Relaxed structures from a DFT study of the Σ25 (710)[001] symmetric tilt grain boundary in fcc Cu

They can include metastable forms and reference structures, such as a clean host or a free molecule. Learned potentials proposed many of the starting structures, and made any amorphous part.

One form of the boundary (Cu90), relaxed in r2SCAN:
90
Lattice="3.5757 0 0 0 12.6418 0 0 0 23.0458" pbc="T T T"
Cu 1.788 11.563 0.047
Cu 0 9.726 0.304
Cu 1.788 7.985 0.529
Cu 0 6.321 0.733
Cu 1.788 4.657 0.937
Cu 0 2.916 1.162
Cu 1.788 1.079 1.419
Cu 0 11.832 1.712
Cu 1.788 9.974 2.047
Cu 0 8.215 2.367
Cu 1.788 6.561 2.621
Cu 0 4.911 2.797
Cu 1.788 3.176 2.92
Cu 0 1.337 3.094
Cu 1.788 12.103 3.355
Cu 0 10.214 3.734
Cu 1.788 8.451 4.24
Cu 0 6.855 4.585
Cu 0 3.375 4.707
Cu 1.788 5.141 4.668
Cu 1.788 1.588 4.755
Cu 0 12.323 4.975
Cu 1.788 10.521 5.334
Cu 0 1.685 6.494
Cu 1.788 3.444 6.494
Cu 0 5.235 6.494
Cu 1.788 7.084 6.494
Cu 0 8.936 6.494
Cu 1.788 12.603 6.494
Cu 1.788 10.521 7.655
Cu 0 12.323 8.013
Cu 1.788 1.588 8.234
Cu 0 3.375 8.282
Cu 1.788 5.141 8.321
Cu 0 6.855 8.404
Cu 1.788 8.451 8.749
Cu 0 10.214 9.255
Cu 1.788 12.103 9.634
Cu 0 1.337 9.895
Cu 1.788 3.176 10.069
Cu 0 4.911 10.192
Cu 1.788 6.561 10.368
Cu 0 8.215 10.622
Cu 1.788 9.974 10.942
Cu 0 11.832 11.277
Cu 1.788 1.079 11.57
Cu 0 2.916 11.827
Cu 1.788 4.657 12.052
Cu 0 6.321 12.256
Cu 1.788 7.985 12.46
Cu 0 9.726 12.685
Cu 1.788 11.563 12.942
Cu 0 0.81 13.235
Cu 1.788 2.668 13.57
Cu 0 4.427 13.89
Cu 1.788 6.08 14.144
Cu 0 7.731 14.32
Cu 1.788 9.466 14.443
Cu 0 11.305 14.616
Cu 1.788 0.539 14.878
Cu 0 2.428 15.256
Cu 1.788 4.19 15.763
Cu 0 5.787 16.108
Cu 1.788 7.501 16.19
Cu 0 9.267 16.23
Cu 1.788 11.054 16.278
Cu 0 0.319 16.498
Cu 1.788 2.121 16.857
Cu 1.788 0.039 18.017
Cu 0 3.706 18.017
Cu 1.788 5.558 18.017
Cu 0 7.407 18.017
Cu 1.788 9.198 18.017
Cu 0 10.957 18.017
Cu 1.788 2.121 19.178
Cu 0 0.319 19.536
Cu 1.788 7.501 19.844
Cu 0 9.267 19.805
Cu 1.788 11.054 19.757
Cu 0 5.787 19.926
Cu 1.788 4.19 20.272
Cu 0 2.428 20.778
Cu 1.788 0.539 21.157
Cu 0 11.305 21.418
Cu 1.788 9.466 21.592
Cu 0 7.731 21.715
Cu 1.788 6.08 21.891
Cu 0 4.427 22.145
Cu 1.788 2.668 22.464
Cu 0 0.81 22.799

One form of the boundary (Cu182), relaxed in r2SCAN:
182
Lattice="7.1513 0 0 0 12.6418 0 0 0 23.2555" pbc="T T T"
Cu 5.363 7.015 0.054
Cu 3.588 5.167 0.297
Cu 7.138 5.167 0.297
Cu 5.363 3.337 0.536
Cu 1.788 3.327 0.566
Cu 3.578 1.608 0.75
Cu 7.149 1.608 0.75
Cu 1.788 12.585 0.932
Cu 5.363 12.592 0.942
Cu 0.007 10.919 1.14
Cu 3.568 10.919 1.14
Cu 5.363 9.168 1.343
Cu 1.788 9.177 1.415
Cu 0.023 7.337 1.658
Cu 3.552 7.337 1.658
Cu 1.788 5.454 1.936
Cu 5.363 5.436 2
Cu 3.598 3.593 2.295
Cu 7.129 3.593 2.295
Cu 1.788 1.822 2.592
Cu 5.363 1.839 2.598
Cu 3.577 0.164 2.821
Cu 7.15 0.164 2.821
Cu 5.363 11.136 2.983
Cu 1.788 11.159 3.008
Cu 3.579 9.427 3.148
Cu 7.148 9.427 3.148
Cu 5.363 7.625 3.313
Cu 1.788 7.604 3.361
Cu 0.027 5.742 3.602
Cu 3.549 5.742 3.602
Cu 1.788 3.854 3.921
Cu 5.363 3.83 4.045
Cu 0.013 2.051 4.452
Cu 3.563 2.051 4.452
Cu 5.363 0.378 4.708
Cu 1.788 0.426 4.78
Cu 5.363 9.653 4.95
Cu 0.009 11.376 4.882
Cu 3.567 11.376 4.882
Cu 3.58 7.865 5.032
Cu 7.147 7.865 5.032
Cu 1.788 9.64 4.952
Cu 5.363 6.028 5.174
Cu 1.788 5.986 5.283
Cu 0.089 4.154 5.561
Cu 3.486 4.154 5.561
Cu 5.363 2.213 6.327
Cu 1.788 2.461 6.466
Cu 0.053 0.651 6.742
Cu 3.523 0.651 6.742
Cu 5.363 11.547 6.744
Cu 3.615 6.244 6.828
Cu 7.112 6.244 6.828
Cu 1.788 8 6.776
Cu 5.363 8.016 6.774
Cu 3.582 9.758 6.765
Cu 7.145 9.758 6.765
Cu 1.788 11.497 6.756
Cu 5.363 4.418 7.028
Cu 0.44 4.137 7.911
Cu 3.136 4.137 7.911
Cu 1.788 6.14 8.375
Cu 5.363 6.235 8.495
Cu 0.007 7.969 8.543
Cu 3.569 7.969 8.543
Cu 5.363 0.579 8.645
Cu 1.788 9.729 8.576
Cu 5.363 9.726 8.574
Cu 3.584 11.48 8.609
Cu 7.143 11.48 8.609
Cu 1.788 0.55 8.677
Cu 0.011 2.169 9.095
Cu 3.565 2.169 9.095
Cu 5.363 3.971 9.456
Cu 1.788 4.013 9.824
Cu 0.027 5.84 9.983
Cu 3.548 5.84 9.983
Cu 1.788 7.745 10.239
Cu 5.363 7.785 10.286
Cu 0.004 9.56 10.39
Cu 3.571 9.56 10.39
Cu 1.788 11.282 10.493
Cu 5.363 11.268 10.495
Cu 3.585 0.274 10.668
Cu 7.142 0.274 10.668
Cu 1.788 1.919 10.946
Cu 5.363 1.951 10.9
Cu 3.653 3.715 11.287
Cu 7.074 3.715 11.287
Cu 5.363 5.588 11.585
Cu 1.788 5.626 11.681
Cu 0.013 7.474 11.925
Cu 3.563 7.474 11.925
Cu 1.788 9.305 12.164
Cu 5.363 9.315 12.194
Cu 0.002 11.034 12.378
Cu 3.573 11.034 12.378
Cu 1.788 0.05 12.57
Cu 5.363 0.057 12.559
Cu 3.583 1.723 12.768
Cu 7.144 1.723 12.768
Cu 1.788 3.474 12.971
Cu 5.363 3.465 13.043
Cu 3.599 5.305 13.285
Cu 7.128 5.305 13.285
Cu 1.788 7.206 13.628
Cu 5.363 7.188 13.563
Cu 0.023 9.049 13.923
Cu 3.553 9.049 13.923
Cu 1.788 10.802 14.226
Cu 5.363 10.82 14.22
Cu 0.002 12.478 14.449
Cu 3.574 12.478 14.449
Cu 1.788 1.506 14.61
Cu 5.363 1.483 14.635
Cu 0.004 3.215 14.775
Cu 3.572 3.215 14.775
Cu 1.788 5.017 14.941
Cu 5.363 5.038 14.989
Cu 3.603 6.9 15.23
Cu 7.124 6.9 15.23
Cu 5.363 8.788 15.549
Cu 1.788 8.812 15.673
Cu 3.589 10.591 16.08
Cu 7.138 10.591 16.08
Cu 1.788 12.263 16.335
Cu 5.363 12.216 16.408
Cu 3.584 1.266 16.51
Cu 7.143 1.266 16.51
Cu 1.788 2.989 16.577
Cu 5.363 3.002 16.58
Cu 0.004 4.777 16.66
Cu 3.571 4.777 16.66
Cu 1.788 6.613 16.802
Cu 5.363 6.656 16.911
Cu 3.665 8.487 17.189
Cu 7.062 8.487 17.189
Cu 1.788 10.429 17.955
Cu 5.363 10.18 18.094
Cu 1.788 1.095 18.372
Cu 5.363 1.145 18.384
Cu 0.006 2.884 18.393
Cu 3.569 2.884 18.393
Cu 1.788 4.626 18.402
Cu 5.363 4.641 18.404
Cu 3.628 11.991 18.369
Cu 7.099 11.991 18.369
Cu 0.039 6.398 18.455
Cu 3.537 6.398 18.455
Cu 1.788 8.224 18.655
Cu 4.016 8.504 19.539
Cu 6.711 8.504 19.539
Cu 5.363 6.502 20.003
Cu 1.788 6.407 20.122
Cu 0.008 1.161 20.237
Cu 3.568 1.161 20.237
Cu 1.788 2.916 20.202
Cu 5.363 2.913 20.204
Cu 3.583 4.673 20.171
Cu 7.144 4.673 20.171
Cu 1.788 12.062 20.273
Cu 5.363 12.091 20.305
Cu 3.586 10.473 20.723
Cu 7.141 10.473 20.723
Cu 1.788 8.671 21.083
Cu 5.363 8.629 21.451
Cu 3.603 6.801 21.611
Cu 7.124 6.801 21.611
Cu 1.788 4.857 21.914
Cu 5.363 4.897 21.867
Cu 3.58 3.081 22.018
Cu 7.147 3.081 22.018
Cu 1.788 1.374 22.123
Cu 5.363 1.36 22.121
Cu 0.009 12.368 22.296
Cu 3.567 12.368 22.296
Cu 1.788 10.691 22.528
Cu 5.363 10.722 22.574
Cu 0.078 8.927 22.914
Cu 3.498 8.927 22.914
Cu 1.788 7.054 23.213

One form of the boundary (Cu182), relaxed in r2SCAN:
182
Lattice="7.1513 0 0 3.5757 12.6418 0 0 0 23.2817" pbc="T T T"
Cu 1.776 5.166 0.014
Cu 5.375 5.166 0.014
Cu 3.576 3.323 0.284
Cu 7.151 3.34 0.256
Cu 1.781 1.606 0.468
Cu 5.37 1.606 0.468
Cu 3.576 12.583 0.65
Cu 7.151 12.591 0.656
Cu 5.359 10.918 0.854
Cu 8.944 10.918 0.854
Cu 3.576 9.171 1.126
Cu 7.151 9.17 1.058
Cu 5.341 7.337 1.373
Cu 8.961 7.337 1.373
Cu 7.151 5.436 1.72
Cu 3.576 5.456 1.653
Cu 1.767 3.595 2.016
Cu 5.385 3.595 2.016
Cu 3.576 1.826 2.314
Cu 7.151 1.839 2.317
Cu 1.789 0.166 2.54
Cu 5.363 0.166 2.54
Cu 3.576 11.146 2.711
Cu 7.151 11.153 2.712
Cu 5.372 9.429 2.863
Cu 8.931 9.429 2.863
Cu 7.151 7.625 3.03
Cu 3.576 7.61 3.079
Cu 1.816 5.746 3.323
Cu 5.335 5.746 3.323
Cu 3.576 3.86 3.644
Cu 7.151 3.833 3.766
Cu 1.802 2.055 4.176
Cu 5.349 2.055 4.176
Cu 7.151 0.385 4.431
Cu 3.576 0.427 4.501
Cu 5.374 11.379 4.601
Cu 8.929 11.379 4.601
Cu 7.151 9.646 4.668
Cu 3.576 9.655 4.671
Cu 5.366 7.872 4.752
Cu 8.937 7.872 4.752
Cu 7.151 6.036 4.896
Cu 3.576 5.993 5.005
Cu 1.878 4.162 5.284
Cu 5.274 4.162 5.284
Cu 7.151 2.222 6.05
Cu 3.576 2.466 6.192
Cu 1.839 0.655 6.464
Cu 5.312 0.655 6.464
Cu 3.576 8.005 6.495
Cu 7.151 8.03 6.5
Cu 5.353 9.764 6.487
Cu 8.949 9.764 6.487
Cu 7.151 11.501 6.479
Cu 3.576 11.553 6.467
Cu 5.405 6.254 6.551
Cu 8.898 6.254 6.551
Cu 7.151 4.429 6.751
Cu 2.227 4.148 7.635
Cu 4.924 4.148 7.635
Cu 3.576 6.15 8.098
Cu 7.151 6.244 8.22
Cu 5.355 7.977 8.269
Cu 8.947 7.977 8.269
Cu 3.576 9.737 8.296
Cu 7.151 9.729 8.306
Cu 5.36 11.484 8.335
Cu 8.943 11.484 8.335
Cu 3.576 0.555 8.401
Cu 7.151 0.58 8.373
Cu 1.797 2.174 8.817
Cu 5.355 2.174 8.817
Cu 7.151 3.978 9.181
Cu 3.576 4.019 9.546
Cu 1.816 5.846 9.708
Cu 5.335 5.846 9.708
Cu 3.576 7.75 9.967
Cu 7.151 7.79 10.015
Cu 5.36 9.564 10.12
Cu 8.943 9.564 10.12
Cu 3.576 11.277 10.22
Cu 7.151 11.277 10.226
Cu 1.782 0.277 10.394
Cu 5.37 0.277 10.394
Cu 7.151 1.954 10.627
Cu 3.576 1.924 10.668
Cu 1.712 3.718 11.011
Cu 5.439 3.718 11.011
Cu 7.151 5.59 11.311
Cu 3.576 5.629 11.409
Cu 5.352 7.476 11.655
Cu 8.951 7.476 11.655
Cu 3.576 9.302 11.897
Cu 7.151 9.319 11.925
Cu 5.357 11.035 12.109
Cu 8.946 11.035 12.109
Cu 3.576 0.05 12.297
Cu 7.151 0.059 12.29
Cu 1.783 1.724 12.495
Cu 5.368 1.724 12.495
Cu 3.576 3.471 12.699
Cu 7.151 3.471 12.767
Cu 1.766 5.305 13.014
Cu 5.386 5.305 13.014
Cu 7.151 7.186 13.294
Cu 3.576 7.206 13.361
Cu 5.342 9.047 13.657
Cu 8.96 9.047 13.657
Cu 3.576 10.803 13.958
Cu 7.151 10.816 13.955
Cu 5.364 12.476 14.181
Cu 8.938 12.476 14.181
Cu 3.576 1.489 14.353
Cu 7.151 1.496 14.352
Cu 1.796 3.213 14.504
Cu 5.355 3.213 14.504
Cu 3.576 5.017 14.671
Cu 7.151 5.032 14.72
Cu 5.392 6.895 14.964
Cu 8.911 6.895 14.964
Cu 7.151 8.782 15.285
Cu 3.576 8.809 15.407
Cu 5.378 10.586 15.816
Cu 8.925 10.586 15.816
Cu 7.151 12.215 16.142
Cu 3.576 12.257 16.072
Cu 1.798 1.263 16.242
Cu 5.353 1.263 16.242
Cu 3.576 2.996 16.309
Cu 7.151 2.987 16.311
Cu 1.79 4.77 16.393
Cu 5.361 4.77 16.393
Cu 3.576 6.606 16.536
Cu 7.151 6.649 16.646
Cu 5.453 8.48 16.925
Cu 8.849 8.48 16.925
Cu 3.576 10.42 17.691
Cu 7.151 10.176 17.833
Cu 3.576 1.141 18.12
Cu 7.151 1.089 18.108
Cu 1.778 2.878 18.128
Cu 5.374 2.878 18.128
Cu 3.576 4.612 18.141
Cu 7.151 4.637 18.136
Cu 5.415 11.987 18.105
Cu 8.888 11.987 18.105
Cu 1.829 6.388 18.191
Cu 5.322 6.388 18.191
Cu 3.576 8.213 18.392
Cu 5.803 8.494 19.276
Cu 8.5 8.494 19.276
Cu 7.151 6.492 19.739
Cu 3.576 2.913 19.947
Cu 7.151 2.905 19.936
Cu 1.78 4.664 19.91
Cu 5.372 4.664 19.91
Cu 3.576 6.398 19.861
Cu 1.784 1.157 19.975
Cu 5.367 1.157 19.975
Cu 3.576 12.062 20.014
Cu 7.151 12.086 20.042
Cu 5.372 10.467 20.458
Cu 8.93 10.467 20.458
Cu 3.576 8.664 20.821
Cu 7.151 8.623 21.187
Cu 5.391 6.795 21.349
Cu 8.911 6.795 21.349
Cu 7.151 4.891 21.608
Cu 3.576 4.852 21.656
Cu 1.784 3.078 21.761
Cu 5.367 3.078 21.761
Cu 3.576 1.364 21.867
Cu 7.151 1.365 21.861
Cu 5.357 12.365 22.035
Cu 8.945 12.365 22.035
Cu 3.576 10.688 22.268
Cu 7.151 10.718 22.309
Cu 5.288 8.924 22.652
Cu 9.015 8.924 22.652
Cu 7.151 7.013 23.049
Cu 3.576 7.052 22.952

One form of the boundary (Cu94), relaxed in r2SCAN:
94
Lattice="3.5757 0 0 0 12.6418 0 0 0 24.0876" pbc="T T T"
Cu 0 9.765 0.057
Cu 1.788 8.031 0.298
Cu 0 6.321 0.517
Cu 1.788 4.611 0.735
Cu 0 2.876 0.976
Cu 1.788 1.084 1.233
Cu 0 11.889 1.5
Cu 1.788 10.043 1.787
Cu 0 8.224 2.093
Cu 1.788 6.476 2.373
Cu 0 4.817 2.613
Cu 1.788 3.151 2.805
Cu 0 1.401 2.963
Cu 1.788 12.194 3.168
Cu 0 10.32 3.437
Cu 1.788 8.432 3.794
Cu 0 6.676 4.266
Cu 1.788 5.088 4.601
Cu 1.788 1.626 4.744
Cu 0 3.388 4.685
Cu 0 12.473 4.813
Cu 1.788 10.543 5.041
Cu 0 8.734 5.385
Cu 0 1.704 6.539
Cu 1.788 3.487 6.539
Cu 0 5.317 6.539
Cu 1.788 7.156 6.539
Cu 0 10.832 6.539
Cu 1.788 12.574 6.539
Cu 0 8.734 7.692
Cu 1.788 10.543 8.036
Cu 1.788 1.626 8.333
Cu 0 12.473 8.264
Cu 0 3.388 8.392
Cu 1.788 5.088 8.476
Cu 0 6.676 8.811
Cu 1.788 8.432 9.283
Cu 0 10.32 9.641
Cu 1.788 12.194 9.909
Cu 0 1.401 10.114
Cu 1.788 3.151 10.272
Cu 0 4.817 10.465
Cu 1.788 6.476 10.704
Cu 0 8.224 10.984
Cu 1.788 10.043 11.29
Cu 0 11.889 11.577
Cu 1.788 1.084 11.845
Cu 0 2.876 12.101
Cu 1.788 4.611 12.342
Cu 0 6.321 12.56
Cu 1.788 8.031 12.779
Cu 0 9.765 13.02
Cu 1.788 11.558 13.276
Cu 0 0.753 13.544
Cu 1.788 2.599 13.831
Cu 0 4.418 14.137
Cu 1.788 6.166 14.417
Cu 0 7.825 14.656
Cu 1.788 9.491 14.849
Cu 0 11.241 15.007
Cu 1.788 0.448 15.212
Cu 0 2.321 15.48
Cu 1.788 4.21 15.838
Cu 0 5.966 16.31
Cu 1.788 7.554 16.645
Cu 0 9.253 16.729
Cu 1.788 11.016 16.788
Cu 0 0.169 16.857
Cu 1.788 2.099 17.085
Cu 0 3.908 17.429
Cu 1.788 0.068 18.582
Cu 0 1.81 18.582
Cu 1.788 5.486 18.582
Cu 0 7.324 18.582
Cu 1.788 9.155 18.582
Cu 0 10.938 18.582
Cu 0 3.908 19.736
Cu 1.788 2.099 20.08
Cu 0 0.169 20.307
Cu 0 9.253 20.436
Cu 1.788 11.016 20.377
Cu 1.788 7.554 20.52
Cu 0 5.966 20.855
Cu 1.788 4.21 21.327
Cu 0 2.321 21.684
Cu 1.788 0.448 21.953
Cu 0 11.241 22.158
Cu 1.788 9.491 22.315
Cu 0 7.825 22.508
Cu 1.788 6.166 22.748
Cu 0 4.418 23.028
Cu 1.788 2.599 23.334
Cu 0 0.753 23.621
Cu 1.788 11.558 23.888

One form of the boundary (Cu92), relaxed in r2SCAN:
92
Lattice="3.5757 0 0 0 12.6418 0 0 0 23.7169" pbc="T T T"
Cu 1.788 8.036 0.205
Cu 0 6.321 0.437
Cu 1.788 4.606 0.67
Cu 0 2.855 0.931
Cu 1.788 1.056 1.184
Cu 0 11.883 1.417
Cu 1.788 10.061 1.676
Cu 0 8.254 1.989
Cu 1.788 6.509 2.28
Cu 0 4.841 2.523
Cu 1.788 3.139 2.718
Cu 0 1.339 2.914
Cu 1.788 12.143 3.139
Cu 0 10.337 3.356
Cu 1.788 8.487 3.694
Cu 0 6.735 4.169
Cu 1.788 5.118 4.465
Cu 1.788 1.598 4.62
Cu 0 3.392 4.551
Cu 0 12.333 4.813
Cu 1.788 10.522 5.122
Cu 0 8.838 5.253
Cu 0 1.7 6.367
Cu 1.788 3.496 6.367
Cu 0 5.346 6.367
Cu 1.788 7.236 6.367
Cu 1.788 12.581 6.367
Cu 0 8.838 7.481
Cu 1.788 10.522 7.611
Cu 0 12.333 7.92
Cu 1.788 1.598 8.113
Cu 0 3.392 8.182
Cu 1.788 5.118 8.268
Cu 0 6.735 8.564
Cu 1.788 8.487 9.039
Cu 0 10.337 9.377
Cu 1.788 12.143 9.595
Cu 0 1.339 9.819
Cu 1.788 3.139 10.015
Cu 0 4.841 10.21
Cu 1.788 6.509 10.453
Cu 0 8.254 10.744
Cu 1.788 10.061 11.058
Cu 0 11.883 11.316
Cu 1.788 1.056 11.549
Cu 0 2.855 11.802
Cu 1.788 4.606 12.063
Cu 0 6.321 12.296
Cu 1.788 8.036 12.529
Cu 0 9.787 12.789
Cu 1.788 11.586 13.043
Cu 0 0.759 13.275
Cu 1.788 2.581 13.534
Cu 0 4.388 13.848
Cu 1.788 6.133 14.139
Cu 0 7.801 14.382
Cu 1.788 9.502 14.577
Cu 0 11.303 14.773
Cu 1.788 0.499 14.997
Cu 0 2.304 15.215
Cu 1.788 4.155 15.553
Cu 0 5.907 16.028
Cu 1.788 7.524 16.323
Cu 0 9.25 16.41
Cu 1.788 11.044 16.478
Cu 0 0.309 16.671
Cu 1.788 2.119 16.981
Cu 0 3.804 17.111
Cu 1.788 0.06 18.225
Cu 1.788 5.406 18.225
Cu 0 7.296 18.225
Cu 1.788 9.146 18.225
Cu 0 10.942 18.225
Cu 0 3.804 19.339
Cu 1.788 2.119 19.47
Cu 0 0.309 19.779
Cu 0 9.25 20.041
Cu 1.788 11.044 19.972
Cu 1.788 7.524 20.127
Cu 0 5.907 20.422
Cu 1.788 4.155 20.897
Cu 0 2.304 21.235
Cu 1.788 0.499 21.453
Cu 0 11.303 21.677
Cu 1.788 9.502 21.873
Cu 0 7.801 22.068
Cu 1.788 6.133 22.312
Cu 0 4.388 22.602
Cu 1.788 2.581 22.916
Cu 0 0.759 23.175
Cu 1.788 11.586 23.408
Cu 0 9.787 23.661

One form of the boundary (Cu182), relaxed in r2SCAN:
182
Lattice="7.1513 0 0 0 12.6418 0 0 0 23.2683" pbc="T T T"
Cu 1.803 11.629 0.044
Cu 5.348 11.629 0.044
Cu 0 9.801 0.347
Cu 3.576 9.788 0.296
Cu 1.791 8.047 0.562
Cu 5.361 8.047 0.562
Cu 0 6.375 0.763
Cu 3.576 6.379 0.771
Cu 1.789 4.716 0.956
Cu 5.363 4.716 0.956
Cu 0 2.985 1.159
Cu 3.576 2.997 1.153
Cu 1.792 1.155 1.408
Cu 5.359 1.155 1.408
Cu 0 11.945 1.661
Cu 3.576 11.916 1.734
Cu 1.861 10.04 2.041
Cu 5.29 10.04 2.041
Cu 0 8.246 2.383
Cu 3.576 8.275 2.428
Cu 1.795 6.598 2.664
Cu 5.356 6.598 2.664
Cu 0 4.963 2.839
Cu 3.576 4.952 2.842
Cu 1.781 3.243 2.944
Cu 5.37 3.243 2.944
Cu 0 1.426 3.085
Cu 3.576 1.468 3.056
Cu 1.766 12.162 3.35
Cu 5.385 12.162 3.35
Cu 0 10.335 3.512
Cu 3.576 10.3 3.866
Cu 1.781 8.496 4.231
Cu 5.37 8.496 4.231
Cu 1.794 5.164 4.726
Cu 5.358 5.164 4.726
Cu 0 6.881 4.658
Cu 3.576 6.903 4.688
Cu 1.778 1.65 4.791
Cu 5.373 1.65 4.791
Cu 0 3.411 4.757
Cu 3.576 3.407 4.763
Cu 3.576 12.56 4.844
Cu 0 12.461 4.95
Cu 1.338 10.452 5.431
Cu 5.814 10.452 5.431
Cu 3.576 10.732 6.29
Cu 1.821 12.562 6.504
Cu 5.33 12.562 6.504
Cu 0 1.677 6.555
Cu 3.576 1.695 6.563
Cu 1.793 3.438 6.57
Cu 5.359 3.438 6.57
Cu 0 5.182 6.579
Cu 3.576 5.227 6.591
Cu 1.737 6.977 6.595
Cu 5.414 6.977 6.595
Cu 0 8.785 6.891
Cu 3.576 8.54 7.028
Cu 1.711 10.475 7.777
Cu 5.44 10.475 7.777
Cu 0 12.306 8.061
Cu 3.576 12.341 8.146
Cu 1.783 1.541 8.301
Cu 5.368 1.541 8.301
Cu 0 3.317 8.382
Cu 3.576 3.331 8.386
Cu 1.776 5.054 8.454
Cu 5.375 5.054 8.454
Cu 0 6.747 8.561
Cu 3.576 6.696 8.63
Cu 1.776 8.371 8.89
Cu 5.376 8.371 8.89
Cu 3.576 10.154 9.309
Cu 0 10.169 9.404
Cu 1.772 12.061 9.734
Cu 5.379 12.061 9.734
Cu 0 1.28 9.999
Cu 3.576 1.299 9.994
Cu 1.777 3.103 10.187
Cu 5.375 3.103 10.187
Cu 0 4.827 10.338
Cu 3.576 4.82 10.344
Cu 1.784 6.482 10.518
Cu 5.367 6.482 10.518
Cu 3.576 8.151 10.739
Cu 0 8.15 10.753
Cu 1.806 9.913 11.045
Cu 5.345 9.913 11.045
Cu 0 11.759 11.378
Cu 3.576 11.767 11.361
Cu 1.803 1.013 11.678
Cu 5.348 1.013 11.678
Cu 3.576 2.854 11.93
Cu 0 2.841 11.981
Cu 1.791 4.595 12.196
Cu 5.361 4.595 12.196
Cu 0 6.267 12.397
Cu 3.576 6.263 12.406
Cu 1.789 7.926 12.59
Cu 5.363 7.926 12.59
Cu 3.576 9.644 12.787
Cu 0 9.657 12.793
Cu 1.792 11.487 13.042
Cu 5.359 11.487 13.042
Cu 0 0.697 13.295
Cu 3.576 0.726 13.369
Cu 1.861 2.602 13.675
Cu 5.29 2.602 13.675
Cu 0 4.395 14.017
Cu 3.576 4.367 14.062
Cu 1.795 6.044 14.298
Cu 5.356 6.044 14.298
Cu 0 7.678 14.473
Cu 3.576 7.69 14.476
Cu 1.781 9.399 14.578
Cu 5.37 9.399 14.578
Cu 0 11.216 14.719
Cu 3.576 11.174 14.69
Cu 1.766 0.479 14.984
Cu 5.385 0.479 14.984
Cu 0 2.307 15.146
Cu 3.576 2.342 15.5
Cu 1.781 4.146 15.865
Cu 5.37 4.146 15.865
Cu 3.576 5.739 16.322
Cu 0 5.761 16.293
Cu 1.794 7.478 16.36
Cu 5.358 7.478 16.36
Cu 0 9.231 16.391
Cu 3.576 9.235 16.397
Cu 1.778 10.992 16.425
Cu 5.373 10.992 16.425
Cu 3.576 0.081 16.478
Cu 0 0.181 16.584
Cu 1.338 2.19 17.066
Cu 5.814 2.19 17.066
Cu 3.576 1.91 17.925
Cu 1.821 0.08 18.138
Cu 5.33 0.08 18.138
Cu 1.737 5.665 18.229
Cu 5.414 5.665 18.229
Cu 3.576 7.415 18.225
Cu 0 7.46 18.214
Cu 1.793 9.204 18.204
Cu 5.359 9.204 18.204
Cu 3.576 10.947 18.197
Cu 0 10.964 18.189
Cu 0 3.857 18.525
Cu 3.576 4.102 18.662
Cu 1.711 2.166 19.411
Cu 5.44 2.166 19.411
Cu 0 0.336 19.696
Cu 3.576 0.3 19.78
Cu 1.783 11.101 19.935
Cu 5.368 11.101 19.935
Cu 0 9.325 20.016
Cu 3.576 9.311 20.02
Cu 1.776 7.588 20.088
Cu 5.375 7.588 20.088
Cu 0 5.895 20.195
Cu 3.576 5.946 20.264
Cu 1.776 4.271 20.524
Cu 5.376 4.271 20.524
Cu 3.576 2.488 20.943
Cu 0 2.472 21.038
Cu 1.772 0.581 21.368
Cu 5.379 0.581 21.368
Cu 3.576 11.343 21.628
Cu 0 11.362 21.633
Cu 1.777 9.539 21.821
Cu 5.375 9.539 21.821
Cu 0 7.814 21.973
Cu 3.576 7.821 21.979
Cu 1.784 6.159 22.152
Cu 5.367 6.159 22.152
Cu 0 4.492 22.387
Cu 3.576 4.491 22.373
Cu 1.806 2.729 22.679
Cu 5.345 2.729 22.679
Cu 0 0.883 23.012
Cu 3.576 0.875 22.996

The cleaved cell (Cu90), relaxed in r2SCAN:
90
Lattice="3.5757 0 0 0 12.6418 0 0 0 36.0458" pbc="T T F"
Cu 1.788 0.077 6.833
Cu 0 1.782 7.051
Cu 1.788 3.519 7.268
Cu 0 5.279 7.49
Cu 1.788 7.056 7.719
Cu 0 8.837 7.962
Cu 1.788 10.605 8.18
Cu 0 12.345 8.445
Cu 1.788 1.523 8.769
Cu 0 3.297 9.002
Cu 1.788 5.057 9.211
Cu 0 6.823 9.429
Cu 1.788 8.597 9.671
Cu 0 10.362 9.949
Cu 1.788 12.127 10.244
Cu 0 1.263 10.524
Cu 1.788 3.051 10.776
Cu 0 4.82 11.002
Cu 1.788 6.567 11.216
Cu 0 8.308 11.455
Cu 1.788 10.06 11.719
Cu 0 11.846 11.997
Cu 1.788 1.021 12.28
Cu 0 2.826 12.55
Cu 1.788 4.592 12.795
Cu 0 6.312 13.022
Cu 1.788 8.016 13.247
Cu 0 9.764 13.48
Cu 1.788 11.574 13.719
Cu 0 0.779 13.985
Cu 1.788 2.624 14.305
Cu 0 4.392 14.614
Cu 1.788 6.063 14.88
Cu 0 7.726 15.083
Cu 1.788 9.468 15.228
Cu 0 11.304 15.406
Cu 1.788 0.528 15.65
Cu 0 2.412 16.003
Cu 1.788 4.178 16.505
Cu 0 5.77 16.854
Cu 1.788 7.479 16.95
Cu 0 9.251 17.007
Cu 1.788 11.048 17.063
Cu 0 0.32 17.274
Cu 1.788 2.115 17.609
Cu 0 3.702 18.688
Cu 1.788 0.047 18.786
Cu 1.788 5.538 18.783
Cu 0 7.38 18.781
Cu 1.788 9.176 18.783
Cu 0 10.952 18.786
Cu 1.788 2.148 19.931
Cu 0 0.33 20.292
Cu 1.788 11.05 20.51
Cu 1.788 7.483 20.619
Cu 0 9.253 20.564
Cu 0 5.776 20.711
Cu 1.788 4.189 21.079
Cu 0 2.43 21.548
Cu 1.788 0.549 21.9
Cu 0 11.309 22.163
Cu 1.788 9.468 22.343
Cu 0 7.732 22.487
Cu 1.788 6.077 22.688
Cu 0 4.414 22.943
Cu 1.788 2.647 23.243
Cu 0 0.797 23.551
Cu 1.788 11.583 23.832
Cu 0 9.763 24.095
Cu 1.788 8.02 24.338
Cu 0 6.328 24.561
Cu 1.788 4.621 24.775
Cu 0 2.862 24.995
Cu 1.788 1.055 25.254
Cu 0 11.869 25.542
Cu 1.788 10.078 25.848
Cu 0 8.327 26.141
Cu 1.788 6.589 26.389
Cu 0 4.834 26.586
Cu 1.788 3.078 26.783
Cu 0 1.31 27.001
Cu 1.788 12.166 27.265
Cu 0 10.33 27.626
Cu 1.788 8.58 27.914
Cu 0 6.806 28.112
Cu 1.788 5.038 28.321
Cu 0 3.281 28.52
Cu 1.788 1.541 28.736
Cu 0 12.451 28.968
Cu 1.788 10.74 29.213
